Relaxed structures from a DFT study of CH2CH adsorbed on Mo/Si-terminated tetragonal MoSi2(110)

They can include metastable forms and reference structures, such as a clean host or a free molecule. Learned potentials proposed many of the starting structures, and made any amorphous part.

A slab (C2H3Mo28Si56), relaxed in rev-vdW-DF2 with the first 42 atoms held:
89
Lattice="12.0174 0 0 -6.0044 10.4182 0 0 0 25" pbc="T T F"
Si 10.746 0.245 6
Mo 8.155 0.744 6
Si 5.564 1.243 6
Si 3.021 1.733 6
Mo 0.43 2.232 6
Si 9.857 2.732 6
Si 7.314 3.222 6
Mo 4.723 3.721 6
Si 2.132 4.22 6
Si -0.411 4.71 6
Mo -3.002 5.209 6
Si 6.424 5.708 6
Si 3.881 6.198 6
Mo 1.29 6.697 6
Si -1.301 7.197 6
Si -3.844 7.686 6
Mo 5.583 8.186 6
Si 2.992 8.685 6
Si 0.449 9.175 6
Mo -2.142 9.674 6
Si -4.733 10.173 6
Mo 0 0 8.274
Si 9.426 0.499 8.274
Si 6.884 0.989 8.274
Mo 4.293 1.488 8.274
Si 1.702 1.988 8.274
Si -0.841 2.477 8.274
Mo 8.585 2.977 8.274
Si 5.994 3.476 8.274
Si 3.451 3.966 8.274
Mo 0.86 4.465 8.274
Si -1.731 4.964 8.274
Si 7.744 5.454 8.274
Mo 5.153 5.953 8.274
Si 2.562 6.452 8.274
Si 0.019 6.942 8.274
Mo -2.572 7.441 8.274
Si 6.854 7.941 8.274
Si 4.312 8.431 8.274
Mo 1.721 8.93 8.274
Si -0.871 9.429 8.274
Si -3.413 9.919 8.274
Mo 8.156 0.74 10.522
Mo 0.424 2.236 10.509
Mo 4.725 3.721 10.519
Mo 9.015 5.203 10.509
Mo 1.294 6.694 10.503
Mo 5.584 8.188 10.523
Mo -2.139 9.682 10.539
Si 10.745 0.243 10.566
Si 5.574 1.248 10.565
Si 3.032 1.724 10.598
Si 9.854 2.729 10.568
Si 7.309 3.223 10.574
Si 2.14 4.218 10.566
Si -0.412 4.712 10.563
Si 6.429 5.712 10.564
Si 3.882 6.201 10.562
Si -1.301 7.19 10.557
Si -3.843 7.694 10.581
Si 2.994 8.68 10.569
Si 0.452 9.17 10.551
Si -4.725 10.179 10.588
Mo -0.005 0.012 12.72
Mo 8.578 2.971 12.721
Mo 0.862 4.466 12.712
Mo 5.154 5.957 12.71
Mo -2.561 7.412 12.71
Mo 1.71 8.914 12.716
Si 9.394 0.487 12.846
Si 6.909 0.977 12.83
Mo 4.282 1.513 12.81
Si 1.646 1.997 12.771
Si -0.834 2.48 12.817
Si 5.947 3.495 12.836
Si 3.483 3.965 12.84
Si -1.748 4.946 12.808
Si 7.77 5.44 12.815
Si 2.544 6.444 12.799
Si 0.036 6.925 12.798
Si 4.331 8.438 12.829
Si -0.861 9.401 12.763
Si 6.828 7.941 12.851
Si -3.487 9.812 13.146
C 3.549 0.125 14.552
C 3.517 1.47 15.007
H 2.557 2.001 15.079
H -1.765 9.856 15.06
H 4.235 1.778 15.775

A slab (C2H3Mo28Si56), relaxed in rev-vdW-DF2 with the first 42 atoms held:
89
Lattice="12.0174 0 0 -6.0044 10.4182 0 0 0 25" pbc="T T F"
Si 10.746 0.245 6
Mo 8.155 0.744 6
Si 5.564 1.243 6
Si 3.021 1.733 6
Mo 0.43 2.232 6
Si 9.857 2.732 6
Si 7.314 3.222 6
Mo 4.723 3.721 6
Si 2.132 4.22 6
Si -0.411 4.71 6
Mo -3.002 5.209 6
Si 6.424 5.708 6
Si 3.881 6.198 6
Mo 1.29 6.697 6
Si -1.301 7.197 6
Si -3.844 7.686 6
Mo 5.583 8.186 6
Si 2.992 8.685 6
Si 0.449 9.175 6
Mo -2.142 9.674 6
Si -4.733 10.173 6
Mo 0 0 8.274
Si 9.426 0.499 8.274
Si 6.884 0.989 8.274
Mo 4.293 1.488 8.274
Si 1.702 1.988 8.274
Si -0.841 2.477 8.274
Mo 8.585 2.977 8.274
Si 5.994 3.476 8.274
Si 3.451 3.966 8.274
Mo 0.86 4.465 8.274
Si -1.731 4.964 8.274
Si 7.744 5.454 8.274
Mo 5.153 5.953 8.274
Si 2.562 6.452 8.274
Si 0.019 6.942 8.274
Mo -2.572 7.441 8.274
Si 6.854 7.941 8.274
Si 4.312 8.431 8.274
Mo 1.721 8.93 8.274
Si -0.871 9.429 8.274
Si -3.413 9.919 8.274
Si 10.75 0.241 10.544
Mo 0.437 2.236 10.507
Mo 4.727 3.723 10.522
Mo -2.998 5.212 10.508
Mo 1.294 6.7 10.526
Mo 5.586 8.186 10.515
Mo -2.154 9.671 10.501
Mo 8.149 0.732 10.552
Si 5.57 1.234 10.586
Si 3.022 1.736 10.556
Si 9.858 2.737 10.561
Si 7.316 3.213 10.583
Si 2.137 4.219 10.57
Si -0.411 4.709 10.566
Si 6.429 5.705 10.564
Si 3.886 6.198 10.571
Si -1.299 7.199 10.561
Si -3.848 7.685 10.562
Si 2.99 8.68 10.59
Si 0.452 9.179 10.583
Si -4.728 10.177 10.563
Mo -0.004 0.013 12.702
Mo 4.282 1.479 12.704
Mo 8.606 2.988 12.726
Mo 0.864 4.467 12.719
Mo 5.167 5.954 12.723
Mo -2.571 7.449 12.708
Si 9.485 0.574 12.754
Si 1.683 1.975 12.813
Si -0.799 2.492 12.806
Si 5.972 3.48 12.842
Si 3.482 3.968 12.823
Si -1.754 4.979 12.814
Si 7.781 5.468 12.807
Si 2.562 6.456 12.823
Si 0.015 6.932 12.812
Si 6.816 7.957 12.822
Si 4.329 8.424 12.836
Mo 1.721 8.868 12.829
Si -0.902 9.447 12.765
Si -3.398 9.909 12.82
Si 6.874 1.117 13.148
C 0.999 10.257 14.528
C 2.165 9.61 15.008
H 0.036 9.997 14.994
H 3.111 10.158 15.098
H 2.048 8.821 15.76

A slab (C2H3Mo28Si56), relaxed in rev-vdW-DF2 with the first 42 atoms held:
89
Lattice="12.0174 0 0 -6.0044 10.4182 0 0 0 25" pbc="T T F"
Si 10.746 0.245 6
Mo 8.155 0.744 6
Si 5.564 1.243 6
Si 3.021 1.733 6
Mo 0.43 2.232 6
Si 9.857 2.732 6
Si 7.314 3.222 6
Mo 4.723 3.721 6
Si 2.132 4.22 6
Si -0.411 4.71 6
Mo -3.002 5.209 6
Si 6.424 5.708 6
Si 3.881 6.198 6
Mo 1.29 6.697 6
Si -1.301 7.197 6
Si -3.844 7.686 6
Mo 5.583 8.186 6
Si 2.992 8.685 6
Si 0.449 9.175 6
Mo -2.142 9.674 6
Si -4.733 10.173 6
Mo 0 0 8.274
Si 9.426 0.499 8.274
Si 6.884 0.989 8.274
Mo 4.293 1.488 8.274
Si 1.702 1.988 8.274
Si -0.841 2.477 8.274
Mo 8.585 2.977 8.274
Si 5.994 3.476 8.274
Si 3.451 3.966 8.274
Mo 0.86 4.465 8.274
Si -1.731 4.964 8.274
Si 7.744 5.454 8.274
Mo 5.153 5.953 8.274
Si 2.562 6.452 8.274
Si 0.019 6.942 8.274
Mo -2.572 7.441 8.274
Si 6.854 7.941 8.274
Si 4.312 8.431 8.274
Mo 1.721 8.93 8.274
Si -0.871 9.429 8.274
Si -3.413 9.919 8.274
Mo 8.149 0.744 10.519
Mo 0.422 2.24 10.506
Mo 4.723 3.736 10.496
Mo 9.017 5.204 10.508
Mo 1.298 6.69 10.5
Mo 5.591 8.185 10.521
Si 0.462 9.164 10.542
Si 10.727 0.251 10.559
Si 5.56 1.256 10.601
Si 3.024 1.747 10.588
Si 9.851 2.729 10.572
Si 7.309 3.222 10.559
Si 2.14 4.218 10.554
Si -0.416 4.71 10.557
Si 6.43 5.709 10.56
Si 3.887 6.201 10.566
Si -1.299 7.181 10.577
Si -3.838 7.68 10.597
Si 3.006 8.679 10.558
Mo -2.144 9.678 10.615
Si -4.746 10.185 10.551
Mo 11.977 0.026 12.697
Mo 8.565 2.983 12.717
Mo 0.865 4.463 12.693
Mo 5.167 5.942 12.715
Mo 1.744 8.891 12.693
Si 9.368 0.487 12.846
Mo 4.289 1.509 12.79
Si 1.636 2.013 12.804
Si -0.828 2.491 12.827
Si 5.959 3.455 12.783
Si 3.477 3.979 12.802
Si -1.748 4.947 12.808
Si 7.778 5.473 12.793
Si 2.548 6.427 12.808
Si 0.082 6.905 12.794
Mo -2.546 7.397 12.771
Si 4.351 8.431 12.83
Si -0.74 9.386 12.832
Si 6.91 0.966 12.86
Si 6.825 7.949 12.866
Si -3.596 9.944 12.863
C -2.509 10.385 14.309
C -1.678 9.144 14.51
H -2.28 8.2 14.769
H 3.042 0.463 15.185
H -0.887 9.158 15.283

A slab (C2H3Mo28Si56), relaxed in rev-vdW-DF2 with the first 42 atoms held:
89
Lattice="12.0174 0 0 -6.0044 10.4182 0 0 0 25" pbc="T T F"
Si 10.746 0.245 6
Mo 8.155 0.744 6
Si 5.564 1.243 6
Si 3.021 1.733 6
Mo 0.43 2.232 6
Si 9.857 2.732 6
Si 7.314 3.222 6
Mo 4.723 3.721 6
Si 2.132 4.22 6
Si -0.411 4.71 6
Mo -3.002 5.209 6
Si 6.424 5.708 6
Si 3.881 6.198 6
Mo 1.29 6.697 6
Si -1.301 7.197 6
Si -3.844 7.686 6
Mo 5.583 8.186 6
Si 2.992 8.685 6
Si 0.449 9.175 6
Mo -2.142 9.674 6
Si -4.733 10.173 6
Mo 0 0 8.274
Si 9.426 0.499 8.274
Si 6.884 0.989 8.274
Mo 4.293 1.488 8.274
Si 1.702 1.988 8.274
Si -0.841 2.477 8.274
Mo 8.585 2.977 8.274
Si 5.994 3.476 8.274
Si 3.451 3.966 8.274
Mo 0.86 4.465 8.274
Si -1.731 4.964 8.274
Si 7.744 5.454 8.274
Mo 5.153 5.953 8.274
Si 2.562 6.452 8.274
Si 0.019 6.942 8.274
Mo -2.572 7.441 8.274
Si 6.854 7.941 8.274
Si 4.312 8.431 8.274
Mo 1.721 8.93 8.274
Si -0.871 9.429 8.274
Si -3.413 9.919 8.274
Mo 8.154 0.748 10.521
Mo 0.431 2.235 10.517
Mo 4.723 3.732 10.499
Mo 9.012 5.187 10.493
Mo 1.29 6.697 10.517
Mo 5.583 8.184 10.522
Si 10.742 0.244 10.571
Si 5.566 1.256 10.575
Si 3.022 1.749 10.573
Si 9.86 2.726 10.564
Si 7.308 3.222 10.557
Si 2.135 4.225 10.56
Si -0.411 4.709 10.558
Si 6.424 5.708 10.556
Si 3.879 6.202 10.57
Si -1.307 7.178 10.591
Si -3.844 7.667 10.591
Si 2.997 8.685 10.572
Si 0.457 9.174 10.551
Mo -2.143 9.672 10.598
Si -4.741 10.177 10.553
Mo -0.004 0.008 12.72
Mo 4.292 1.506 12.738
Mo 8.584 2.99 12.705
Mo 0.867 4.474 12.709
Mo 5.152 5.939 12.714
Mo 1.727 8.937 12.717
Si 9.398 0.503 12.835
Si 6.926 0.996 12.839
Si 1.663 2.006 12.832
Si -0.815 2.482 12.823
Si 5.966 3.47 12.792
Si 3.476 3.961 12.787
Si -1.742 4.952 12.781
Si 7.755 5.445 12.777
Si 2.525 6.469 12.835
Si 0.05 6.947 12.83
Mo -2.587 7.373 12.786
Si 6.824 7.944 12.837
Si 4.351 8.425 12.844
Si -0.773 9.453 12.85
Si -3.492 9.974 12.853
C -2.075 9.993 14.229
C -2.359 8.561 14.712
H 4.083 0.349 15.017
H -1.521 8.152 15.304
H -3.286 8.501 15.309

A slab (C2H3Mo28Si56), relaxed in rev-vdW-DF2 with the first 42 atoms held:
89
Lattice="12.0174 0 0 -6.0044 10.4182 0 0 0 25" pbc="T T F"
Si 10.746 0.245 6
Mo 8.155 0.744 6
Si 5.564 1.243 6
Si 3.021 1.733 6
Mo 0.43 2.232 6
Si 9.857 2.732 6
Si 7.314 3.222 6
Mo 4.723 3.721 6
Si 2.132 4.22 6
Si -0.411 4.71 6
Mo -3.002 5.209 6
Si 6.424 5.708 6
Si 3.881 6.198 6
Mo 1.29 6.697 6
Si -1.301 7.197 6
Si -3.844 7.686 6
Mo 5.583 8.186 6
Si 2.992 8.685 6
Si 0.449 9.175 6
Mo -2.142 9.674 6
Si -4.733 10.173 6
Mo 0 0 8.274
Si 9.426 0.499 8.274
Si 6.884 0.989 8.274
Mo 4.293 1.488 8.274
Si 1.702 1.988 8.274
Si -0.841 2.477 8.274
Mo 8.585 2.977 8.274
Si 5.994 3.476 8.274
Si 3.451 3.966 8.274
Mo 0.86 4.465 8.274
Si -1.731 4.964 8.274
Si 7.744 5.454 8.274
Mo 5.153 5.953 8.274
Si 2.562 6.452 8.274
Si 0.019 6.942 8.274
Mo -2.572 7.441 8.274
Si 6.854 7.941 8.274
Si 4.312 8.431 8.274
Mo 1.721 8.93 8.274
Si -0.871 9.429 8.274
Si -3.413 9.919 8.274
Mo 8.159 0.744 10.517
Mo 0.427 2.232 10.519
Mo 4.719 3.709 10.529
Mo 9.013 5.207 10.514
Mo 1.289 6.698 10.517
Mo 5.583 8.187 10.516
Mo -2.138 9.688 10.529
Si 10.745 0.244 10.573
Si 5.571 1.242 10.572
Si 3.02 1.734 10.585
Si 9.857 2.732 10.572
Si 7.315 3.223 10.566
Si 2.131 4.221 10.569
Si -0.413 4.71 10.568
Si 6.425 5.71 10.564
Si 3.879 6.201 10.566
Si -1.301 7.195 10.566
Si -3.845 7.686 10.564
Si 2.991 8.686 10.569
Si 0.448 9.175 10.572
Si -4.734 10.174 10.566
Mo 8.579 2.98 12.721
Mo 0.858 4.463 12.718
Mo 5.151 5.955 12.711
Mo -2.573 7.443 12.711
Mo 1.717 8.932 12.722
Mo -6.001 10.413 12.723
Si 9.398 0.505 12.842
Si 6.91 0.984 12.805
Mo 4.281 1.491 12.833
Si 1.664 1.995 12.821
Si -0.816 2.474 12.838
Si 5.979 3.507 12.814
Si 3.472 3.984 12.835
Si -1.752 4.959 12.82
Si 7.765 5.453 12.824
Si 2.539 6.452 12.827
Si 0.038 6.946 12.827
Si 6.834 7.939 12.824
Si 4.331 8.435 12.822
Si -0.903 9.408 12.842
Si -3.4 9.887 12.815
C 4.084 1.421 15.001
H 2.197 0.51 15.482
H 4.954 1.868 15.512
C 3.124 0.98 15.837
H 3.212 1.065 16.926
